Relaxed crystal structures

ZnS (P63mc), relaxed in HSE06:
{"group": "P6_3mc", "cell": {"a": 3.837, "c": 50.112}, "sites": [["Zn", "2a", 0, 0, 0], ["Zn", "2a", 0, 0, 0.1251], ["Zn", "2a", 0, 0, 0.3126], ["Zn", "2b", "1/3", "2/3", 0.0626], ["Zn", "2b", "1/3", "2/3", 0.2501], ["Zn", "2b", "1/3", "2/3", 0.4375], ["Zn", "2b", "1/3", "2/3", 0.6876], ["Zn", "2b", "1/3", "2/3", 0.875], ["S", "2a", 0, 0, 0.0469], ["S", "2a", 0, 0, 0.172], ["S", "2a", 0, 0, 0.3594], ["S", "2b", "1/3", "2/3", 0.1095], ["S", "2b", "1/3", "2/3", 0.2969], ["S", "2b", "1/3", "2/3", 0.4844], ["S", "2b", "1/3", "2/3", 0.7345], ["S", "2b", "1/3", "2/3", 0.9219]]}

HgZn2S3 (Imm2), relaxed in HSE06:
{"group": "Imm2", "cell": {"a": 3.93, "b": 11.836, "c": 5.608}, "sites": [["Hg", "2a", 0, 0, 0], ["Zn", "4d", 0, 0.3306, 0.0061], ["S", "2b", 0, 0.5, 0.7897], ["S", "4d", 0, 0.1768, 0.7403]]}

CdZnSeS (R3m), relaxed in HSE06:
{"group": "R3m", "cell": {"a": 4.095, "c": 20.076}, "sites": [["Zn", "3a", 0, 0, 0], ["S", "3a", 0, 0, 0.1165], ["Cd", "3a", 0, 0, 0.4948], ["Se", "3a", 0, 0, 0.6268]]}

HgZn3Se2S2 (Fmm2), relaxed in HSE06:
{"group": "Fmm2", "cell": {"a": 8.023, "b": 8.054, "c": 11.337}, "sites": [["Hg", "4a", 0, 0, 0], ["Zn", "4a", 0, 0, 0.4941], ["Zn", "8b", 0.25, 0.25, 0.2593], ["Se", "8d", 0.266, 0, 0.1345], ["S", "8c", 0, 0.2639, 0.8717]]}

CdZn3Se2S2 (P-4m2), relaxed in HSE06:
{"group": "P-4m2", "cell": {"a": 3.997, "c": 11.418}, "sites": [["Cd", "1a", 0, 0, 0], ["Se", "2g", 0, 0.5, 0.1488], ["Zn", "2f", 0.5, 0.5, 0.274], ["S", "2g", 0, 0.5, 0.6129], ["Zn", "1d", 0, 0, 0.5]]}

HgZn5Se3S3 (Pmm2), relaxed in r2SCAN:
{"group": "Pmm2", "cell": {"a": 3.946, "b": 11.986, "c": 5.586}, "sites": [["Hg", "1a", 0, 0, 0], ["Zn", "2h", 0.5, 0.1835, 0.5087], ["Zn", "2g", 0, 0.3481, 0.0336], ["Zn", "1d", 0.5, 0.5, 0.5301], ["Se", "1c", 0.5, 0, 0.3148], ["Se", "2g", 0, 0.1884, 0.7629], ["S", "2h", 0.5, 0.3445, 0.2681], ["S", "1b", 0, 0.5, 0.7683]]}

HgZn7Se4S4 (P-42m), relaxed in r2SCAN:
{"group": "P-42m", "cell": {"a": 5.588, "c": 11.183}, "sites": [["Hg", "1a", 0, 0, 0], ["Zn", "1d", 0.5, 0.5, 0], ["Zn", "4m", 0, 0.5, 0.2693], ["Zn", "1c", 0, 0, 0.5], ["Zn", "1b", 0.5, 0.5, 0.5], ["Se", "4n", 0.2646, 0.2646, 0.1416], ["S", "4n", 0.2488, 0.2488, 0.6152]]}

CdZn5Se3S3 (Pmm2), relaxed in HSE06:
{"group": "Pmm2", "cell": {"a": 3.973, "b": 12.036, "c": 5.605}, "sites": [["Cd", "1a", 0, 0, 0], ["Zn", "2h", 0.5, 0.1831, 0.5028], ["Zn", "2g", 0, 0.347, 0.0253], ["Zn", "1d", 0.5, 0.5, 0.5229], ["Se", "1c", 0.5, 0, 0.3016], ["Se", "2g", 0, 0.1857, 0.7577], ["S", "2h", 0.5, 0.344, 0.2612], ["S", "1b", 0, 0.5, 0.7618]]}

CdZn5Se3S3 (Pmc21), relaxed in HSE06:
{"group": "Pmc2_1", "cell": {"a": 12.044, "b": 6.859, "c": 6.491}, "sites": [["Cd", "2a", 0, 0.1756, 0.5], ["Zn", "4c", 0.1843, 0.3291, 0.9997], ["Zn", "4c", 0.3478, 0.8407, 0.0158], ["Zn", "2b", 0.5, 0.6628, 0.5134], ["Se", "2a", 0, 0.1958, 0.9035], ["Se", "4c", 0.1868, 0.3335, 0.377], ["S", "4c", 0.3442, 0.8377, 0.3823], ["S", "2b", 0.5, 0.6624, 0.8833]]}

CdZn5Se3S3 (P1), relaxed in HSE06:
{"group": "P1", "cell": {"a": 6.891, "b": 6.904, "c": 6.905, "alpha": 70.61, "beta": 60.09, "gamma": 80.53}, "sites": [["Cd", "1a", 0, 0, 0], ["Zn", "1a", 0.0112, 0.4979, 0.4895], ["Zn", "1a", 0.3384, 0.5088, 0.838], ["Zn", "1a", 0.3434, 0.0116, 0.3394], ["Zn", "1a", 0.6818, 0.497, 0.1699], ["Zn", "1a", 0.6906, 0.0117, 0.6502], ["Se", "1a", 0.3428, 0.6318, 0.4568], ["Se", "1a", 0.3611, 0.1333, 0.9542], ["Se", "1a", 0.6827, 0.6316, 0.7876], ["S", "1a", 0.0082, 0.61, 0.1292], ["S", "1a", 0.0128, 0.1361, 0.6038], ["S", "1a", 0.6611, 0.1352, 0.3048]]}
